Relaxed structures from a DFT study of the gas-phase oxidative addition Rh(Me-amd)(CO) + H2O → RhH(Me-amd)(OH)(CO); Me-amd: N,N'-dimethylacetamidinate

They can include metastable forms and fragments. Learned potentials proposed many of the starting structures.

A free molecule (5 C, 9 H, 2 N, 1 O and 1 Rh atoms, singlet), relaxed in ωB97X-D3(BJ):
18
pbc="F F F"
Rh 0.653 -1.986 0.016
C -0.114 0.106 -2.161
H -0.237 -0.669 -2.931
H -0.867 0.889 -2.356
H 0.891 0.55 -2.281
N -0.313 -0.489 -0.86
C -0.367 0.224 0.27
C -0.571 1.713 0.303
H 0.382 2.221 0.083
H -0.921 2.047 1.288
H -1.301 2.022 -0.458
N -0.163 -0.555 1.317
C 0.035 -0.024 2.648
H 0.926 0.628 2.724
H 0.172 -0.858 3.351
H -0.841 0.551 2.995
C 1.167 -2.924 -1.484
O 1.469 -3.447 -2.461

A free molecule (5 C, 11 H, 2 N, 2 O and 1 Rh atoms, singlet), relaxed in ωB97X-D3(BJ):
21
pbc="F F F"
Rh 1.056 1.086 -0.599
C -1.935 0.314 -1.59
H -2.841 0.75 -1.132
H -1.655 0.941 -2.449
H -2.185 -0.693 -1.97
N -0.823 0.301 -0.676
C -0.632 -0.493 0.364
C -1.551 -1.6 0.798
H -2.536 -1.501 0.323
H -1.126 -2.577 0.519
H -1.681 -1.588 1.89
N 0.521 -0.184 0.949
C 1.208 -1.017 1.9
H 0.505 -1.527 2.582
H 1.877 -0.399 2.518
H 1.828 -1.794 1.411
C 2.816 1.602 -0.231
O 3.877 1.92 0.04
H 0.661 2.147 0.379
O 0.944 1.87 -2.383
H 1.672 2.443 -2.642

The reactants' complex (5 C, 11 H, 2 N, 2 O and 1 Rh atoms, singlet), relaxed in ωB97X-D3(BJ):
21
pbc="F F F"
Rh 0.719 -1.356 -0.205
C -0.41 0.357 2.432
H -0.063 -0.445 3.1
H -0.12 1.317 2.897
H -1.516 0.314 2.408
N 0.196 0.18 1.133
C -0.115 0.946 0.097
C -0.994 2.165 0.167
H -2.05 1.866 0.068
H -0.763 2.87 -0.642
H -0.876 2.677 1.131
N 0.409 0.454 -1.023
C 0.014 0.869 -2.346
H -0.997 0.513 -2.622
H 0.723 0.457 -3.078
H 0.032 1.968 -2.452
C 1.136 -2.302 -1.709
O 1.382 -2.842 -2.698
O 0.912 -3.01 1.216
H 0.524 -3.809 0.836
H 1.859 -3.191 1.292
